Li3VTe4 (P-43m)

Li3VTe4 was modelled from Ag3VTe4 (P-43m; itself a constructed crystal) by replacing Ag by Li.

Our DFT code relaxed the cell in HSE06, with our DFT code's soft PAW datasets, plane waves to 420 eV, Gaussian smearing of 0.02 eV. A copy was also relaxed with r2SCAN (our DFT code), r2SCAN+SOC (our DFT code) and the machine-learned potential PET-OMAD-S.

Computing times, on virtual CPUs of a shared AMD EPYC server
Method | k-points | One run
HSE06 (our DFT code) | 4×4×4 | 1.7 min on 2 CPUs
r2SCAN (our DFT code) | 4×4×4 | 46 s on 1 CPU
r2SCAN+SOC (our DFT code) | 4×4×4 | 92 s on 1 CPU
TASK (VASP) | 4×4×4 | not given
B1WC (VASP) | 2×2×2 | not given
PET-OMAD-S | n/a | under 1 s on 1 CPU
PBEsol+DMFT (w2dynamics) | 6×6×6 | not given
One run is the wall time to compute the 8-atom cell from scratch, at fixed geometry with those k-points, plus any analysis of its bands, orbitals and charges, which differs between methods. DMFT's k-points and times are for primitive cells, which can have fewer atoms, and one run covers its bands and all the iterations of its loop.

Property | HSE06 | r2SCAN | r2SCAN+SOC | PET-OMAD-S
Band gap (eV) | 1.84 | 1.12 | 1.08 | n/a
Formation energy (eV/atom) | −0.734 | −0.742 | −0.737 | −0.541
Volume per atom (Å³) | 36.00 | 35.63 | 35.61 | 34.60
Bulk modulus (GPa) | n/a | n/a | n/a | 7
Harmonic-mean electron mass (m_e) | 1.926 | 1.921 | 1.913 | n/a
Harmonic-mean hole mass (m_e) | 1.06 | 1.12 | n/a | n/a

In HSE06 the gap is indirect. Dynamical mean-field theory (PBEsol+DMFT in w2dynamics; U = 4.9 eV and J = 0.64 eV on V d; a static U of 2 eV on Te p) describes the paramagnet at 600 K. Such results depend on U and J, and a gap is typically 0.6 eV off. The paramagnet is an insulator, whose states are 1% V d just below the gap and 68% just above. It has a gap of about 0.9 eV and no large unscreened d moment.

At 0 K, PBEsol in our DFT code finds almost no stiffness against one strain.

The crystal is cubic (P-43m). Its primitive cell in JSON:
{"lattice_angstrom": [[6.6036, 0.0, 0.0], [0.0, 6.6036, 0.0], [0.0, 0.0, 6.6036]], "species": ["V", "Li", "Li", "Li", "Te", "Te", "Te", "Te"], "fractional": [[0.5, 0.5, 0.5], [0.0, 0.5, 0.5], [0.5, 0.0, 0.5], [0.5, 0.5, 0.0], [0.282, 0.282, 0.282], [0.282, 0.718, 0.718], [0.718, 0.718, 0.282], [0.718, 0.282, 0.718]]}